Relaxed surfaces of Ba5Ta4O15 (P-3m1)

Miller indices refer to the conventional cell with roughly a = 5.8 Å, c = 11.8 Å. A slab's termination, or an adsorbate's site, needn't be the most stable one. Unless it was free, the lattice is the bulk crystal's, which may come from another functional.

A (0001) slab with CO added as an adsorbate (Ba5CO16Ta4), relaxed in r2SCAN with the first 15 atoms held:
26
Lattice="5.7997 0 0 -2.8999 5.0227 0 0 0 26.0372" pbc="T T F"
Ba 0 3.348 6.888
O 1.409 0.813 7.177
O 4.391 0.813 7.177
O 2.9 3.396 7.177
Ta 0 0 8.033
Ba 2.9 1.674 9.191
O 0 1.714 9.498
O -1.416 4.166 9.498
O 1.416 4.166 9.498
Ta 0 3.348 10.558
Ba 0 0 11.769
O 2.9 0 11.769
O -1.45 2.511 11.769
O 1.45 2.511 11.769
Ta 2.9 1.674 12.979
O 1.506 0.812 14.03
O 4.352 0.896 14.032
O 2.849 3.314 14.026
Ba 0 3.348 14.336
Ta 5.787 0.007 15.486
O -1.595 4.043 16.331
O 0.19 1.612 16.363
O 1.401 4.381 16.351
Ba 2.901 1.668 16.738
C -1.245 3.512 18.74
O -0.586 4.371 19.071
